Relaxed point defects in MgSc2S4 (Fd-3m)

Each is one defect in a periodic cell, named by the atoms that it adds and removes. Nearby atoms may have rearranged, and its site needn't be the most stable one. Unless it was free, the lattice is the bulk crystal's, which may come from another functional.

One interstitial H atom (HMg8S32Sc16, charge +1), relaxed in r2SCAN:
57
Lattice="0 0 10.6628 0 -10.6628 0 10.6628 0 0" pbc="T T T"
Sc 5.363 -10.646 0.013
Sc 8.039 -7.939 0.009
Sc 0.011 -5.29 0.013
Sc 2.718 -2.618 0.006
S 8.089 -10.556 0.104
S 5.458 -8.07 0.099
S 2.589 -5.198 0.099
S 0.1 -2.575 0.102
Mg 0.326 -10.323 0.34
Mg 6.667 -3.99 1.352
H 2.057 -8.618 2.016
S 5.457 -10.559 2.589
S 7.98 -8.061 2.598
S 0.098 -5.197 2.59
S 2.597 -2.677 2.597
Sc 8.038 -10.651 2.722
Sc 5.448 -7.986 2.671
S 5.251 -5.407 2.75
Sc 2.671 -5.206 2.669
Sc 0.006 -2.616 2.72
S 8.09 -2.566 2.744
S 2.814 -7.843 2.816
S 10.621 -0.035 2.779
Mg 9.386 -6.645 4.013
Mg 4.014 -1.274 4.015
S 2.749 -5.412 5.248
S 5.249 -7.91 5.251
Sc 5.332 -5.327 5.332
Sc 7.981 -2.679 5.305
S 10.583 -2.557 5.292
S 8.102 -0.077 5.295
Sc 0.01 -10.648 5.37
S 7.921 -5.259 5.402
S 5.399 -2.739 5.402
S 2.588 -10.56 5.46
S 0.096 -8.071 5.462
Sc 2.668 -7.991 5.454
Mg 6.666 -9.306 6.669
Mg 1.352 -3.993 6.668
S 5.4 -5.259 7.921
S 7.864 -2.797 7.864
Sc 2.718 -10.654 8.04
S 2.596 -8.062 7.982
Sc 0.006 -7.941 8.043
Sc 7.982 -5.355 7.982
Sc 5.306 -2.677 7.983
S 0.1 -10.558 8.083
S 8.09 -7.917 8.094
S 10.583 -5.368 8.103
S 2.743 -2.567 8.092
S 5.291 -0.076 8.105
Mg 9.215 -1.444 9.215
Mg 4.014 -6.644 9.385
S 10.622 -7.882 10.625
S 8.103 -5.366 10.583
S 5.291 -2.554 10.584
S 2.77 -0.033 10.624
